Relaxed structures: Pnma ThS2(011) on R-3c ZnCO3(10-14)

1 cell of ThS2(011) on 2 of ZnCO3(10-14), with [100] along [20-2-1]; the film is strained by +0.4% and −3.5% in the plane and +2.4% along its normal. The learned potential PET-MAD placed the film on the substrate, for up to three pairs of terminations. DFT then relaxed up to 6 Å on each side of the interface, with the rest of the substrate held and the rest of the film rigid, and the same atoms of each slab alone.

The interface (28 C, 84 O, 48 S, 24 Th and 28 Zn atoms), relaxed in r2SCAN+rVV10:
212
Lattice="0 7.2952 0 -9.2945 0 0 0 0 56" pbc="T T F"
O -6.243 1.398 7.048
O -1.596 1.398 7.048
O -7.703 5.046 7.049
O -3.056 5.046 7.049
O -8.207 2.249 7.668
C -6.908 2.235 7.714
O -3.56 2.249 7.668
C -2.261 2.235 7.714
C -7.038 5.883 7.714
O -5.739 5.897 7.666
C -2.391 5.883 7.714
O -1.092 5.897 7.666
Zn -4.696 0.435 7.881
Zn -0.049 0.435 7.881
Zn -9.251 4.083 7.881
Zn -4.604 4.083 7.881
O -6.307 3.118 8.479
O -1.66 3.118 8.479
O -7.638 6.766 8.479
O -2.991 6.766 8.479
O -5.31 0.772 9.807
O -0.663 0.772 9.807
O -8.633 4.419 9.806
O -3.986 4.419 9.806
O -8.02 1.609 10.496
C -4.655 1.608 10.53
O -3.373 1.609 10.496
C -0.008 1.608 10.53
Zn -6.951 3.419 10.488
Zn -2.304 3.419 10.488
C -9.287 5.255 10.53
O -5.923 5.256 10.495
C -4.64 5.255 10.53
O -1.276 5.256 10.495
Zn -6.993 7.067 10.488
Zn -2.346 7.067 10.488
O -5.29 2.437 11.274
O -0.642 2.437 11.274
O -8.654 6.084 11.274
O -4.006 6.084 11.274
O -6.326 0.103 12.488
O -1.679 0.103 12.488
O -7.616 3.751 12.488
O -2.968 3.751 12.488
O -8.26 0.925 13.245
C -6.971 0.925 13.245
O -3.613 0.925 13.245
C -2.324 0.925 13.245
Zn -4.647 2.749 13.245
Zn 0 2.749 13.245
C -6.971 4.572 13.245
O -5.681 4.572 13.245
C -2.324 4.572 13.245
O -1.034 4.572 13.245
Zn -4.647 6.396 13.245
Zn 0 6.396 13.245
O -6.326 1.746 14.001
O -1.679 1.746 14.001
O -7.616 5.394 14.001
O -2.968 5.394 14.001
O -8.65 3.064 15.215
O -4.003 3.064 15.215
O -5.292 6.711 15.215
O -0.645 6.711 15.215
O -8.005 0.238 15.971
C -4.647 0.238 15.971
O -3.358 0.238 15.971
C 0 0.238 15.971
Zn -6.971 2.062 15.971
Zn -2.324 2.062 15.971
O -5.937 3.885 15.971
C -4.647 3.885 15.971
O -1.29 3.885 15.971
C 0 3.885 15.971
Zn -6.971 5.709 15.971
Zn -2.324 5.709 15.971
O -5.292 1.059 16.728
O -0.645 1.059 16.728
O -8.65 4.707 16.728
O -4.003 4.707 16.728
O -7.616 2.377 17.941
O -2.968 2.377 17.941
O -6.326 6.024 17.941
O -1.679 6.024 17.941
Zn -4.647 1.374 18.698
Zn 0 1.374 18.698
C -6.971 3.198 18.698
O -5.681 3.198 18.698
C -2.324 3.198 18.698
O -1.034 3.198 18.698
Zn -4.647 5.022 18.698
Zn 0 5.022 18.698
O -8.26 6.846 18.698
C -6.971 6.846 18.698
O -3.613 6.846 18.698
C -2.324 6.846 18.698
O -6.326 0.372 19.454
O -1.679 0.372 19.454
O -7.616 4.02 19.454
O -2.968 4.02 19.454
O -8.64 1.659 20.642
O -4.001 1.697 20.701
O -5.272 5.325 20.666
O -0.635 5.353 20.68
O -1.268 2.508 21.349
Zn -6.986 0.681 21.445
Zn -2.309 0.68 21.445
C -9.284 2.502 21.36
Zn -2.332 4.317 21.418
Zn -6.938 4.352 21.412
O -8.008 6.166 21.436
C -4.638 6.16 21.408
O -3.355 6.155 21.413
C -0.004 6.175 21.443
O -5.934 2.488 21.467
C -4.647 2.491 21.479
O -8.62 3.336 22.086
O -5.287 6.989 22.145
O -0.639 6.992 22.201
O -4.013 3.296 22.257
O -1.7 4.517 23.374
O -6.356 4.637 23.412
O -2.988 0.972 23.459
O -7.673 1.055 23.459
Zn -9.226 3.718 23.941
O -1.075 1.949 23.985
O -3.575 5.447 24.111
C -2.28 5.417 24.115
C -6.951 5.54 24.134
Zn -4.621 7.226 24.1
C -7.015 1.828 24.235
C -2.322 1.811 24.176
O -8.25 5.514 24.173
Zn -0.014 0.026 24.341
O -5.737 1.797 24.287
Zn -4.72 3.718 24.253
O -1.603 6.199 24.818
O -6.304 6.41 24.779
O -7.686 2.666 24.991
O -2.949 2.49 25.086
S -0.394 0.936 26.618
S -5.154 3.919 26.594
S -3.437 6.843 27.052
S -8.037 5.39 27.195
Th -3.067 2.244 27.491
Th -7.687 2.678 27.493
Th -5.68 5.989 28.543
Th -1.051 6.227 28.546
S -5.464 1.492 28.63
S -0.812 3.414 28.59
S -8.299 0.462 29.718
S -3.638 4.44 29.666
S -2.44 0.899 30.229
S -7.073 4.005 30.254
S -0.661 5.301 31.18
S -5.301 6.897 31.184
Th -4.907 2.428 31.312
Th -0.254 2.475 31.302
Th -7.647 6.112 32.459
Th -3.013 6.084 32.465
S -7.226 1.643 32.603
S -2.583 3.268 32.597
S -0.819 0.431 33.484
S -5.472 4.505 33.494
S -4.257 0.839 34.221
S -8.899 4.063 34.212
S -2.499 5.295 35.105
S -7.154 6.917 35.099
Th -6.731 2.452 35.241
Th -2.071 2.479 35.237
Th -4.853 6.084 36.393
Th -0.193 6.112 36.386
S -9.067 1.643 36.531
S -4.423 3.268 36.525
S -2.66 0.431 37.412
S -7.312 4.505 37.422
S -6.098 0.839 38.149
S -1.445 4.063 38.14
S -4.34 5.295 39.033
S -8.994 6.917 39.027
Th -8.571 2.452 39.169
Th -3.912 2.479 39.165
Th -6.694 6.084 40.321
Th -2.034 6.112 40.314
S -1.613 1.643 40.459
S -6.264 3.268 40.453
S -4.5 0.431 41.34
S -9.153 4.505 41.349
S -7.938 0.839 42.077
S -3.285 4.063 42.068
S -6.18 5.295 42.961
S -1.54 6.917 42.955
Th -5.752 2.479 43.093
Th -1.117 2.452 43.097
Th -8.513 6.019 44.188
Th -3.865 6.204 44.19
S -3.465 1.727 44.389
S -8.112 3.197 44.377
S -6.336 0.358 45.313
S -1.693 4.564 45.314
S -0.474 0.695 45.811
S -5.119 4.232 45.815
S -7.941 5.027 46.877
S -3.296 7.19 46.883
Th -7.877 2.235 47.084
Th -3.234 2.688 47.093
Th -1.029 5.893 47.874
Th -5.677 6.319 47.876
S -5.489 1.804 48.507
S -0.839 3.117 48.506
S -8.226 0.076 48.976
S -3.579 4.841 48.983

The strained slab of Pnma ThS2(011) alone (48 S and 24 Th atoms), relaxed in r2SCAN+rVV10:
72
Lattice="0 7.2952 0 -9.2945 0 0 0 0 35.84" pbc="T T F"
S -0.421 1.203 6.697
S -5.069 3.731 6.694
S -7.833 5.449 7.176
S -3.183 6.779 7.175
Th -2.983 2.246 7.774
Th -7.631 2.688 7.774
Th -5.447 5.869 8.568
Th -0.801 6.358 8.575
S -5.378 1.379 8.774
S -0.731 3.555 8.777
S -8.211 0.595 9.855
S -3.567 4.337 9.853
S -2.343 0.926 10.361
S -6.989 4.007 10.363
S -0.581 5.384 11.292
S -5.227 6.843 11.283
Th -4.837 2.381 11.451
Th -0.189 2.547 11.453
Th -7.574 6.124 12.597
Th -2.939 6.095 12.603
S -7.152 1.655 12.742
S -2.509 3.279 12.735
S -0.746 0.443 13.622
S -5.398 4.517 13.632
S -4.184 0.851 14.359
S -8.825 4.075 14.35
S -2.426 5.307 15.243
S -7.08 6.929 15.237
Th -6.657 2.464 15.379
Th -1.998 2.49 15.375
Th -4.779 6.095 16.531
Th -0.119 6.124 16.524
S -8.993 1.655 16.669
S -4.349 3.279 16.663
S -2.586 0.443 17.55
S -7.239 4.517 17.56
S -6.024 0.851 18.287
S -1.371 4.075 18.278
S -4.266 5.307 19.171
S -8.92 6.929 19.165
Th -8.497 2.464 19.307
Th -3.838 2.49 19.303
Th -6.62 6.095 20.459
Th -1.96 6.124 20.452
S -1.539 1.655 20.597
S -6.19 3.279 20.59
S -4.426 0.443 21.478
S -9.079 4.517 21.488
S -7.865 0.851 22.215
S -3.211 4.075 22.206
S -6.107 5.307 23.099
S -1.466 6.929 23.093
Th -5.678 2.49 23.231
Th -1.043 2.464 23.235
Th -8.439 6.03 24.326
Th -3.791 6.216 24.328
S -3.391 1.739 24.526
S -8.038 3.208 24.515
S -6.262 0.37 25.451
S -1.619 4.575 25.452
S -0.4 0.706 25.949
S -5.046 4.243 25.953
S -7.868 5.038 27.015
S -3.222 7.202 27.02
Th -7.803 2.246 27.222
Th -3.161 2.699 27.231
Th -0.955 5.905 28.012
Th -5.603 6.331 28.014
S -5.415 1.816 28.645
S -0.765 3.129 28.644
S -8.152 0.087 29.114
S -3.505 4.852 29.121
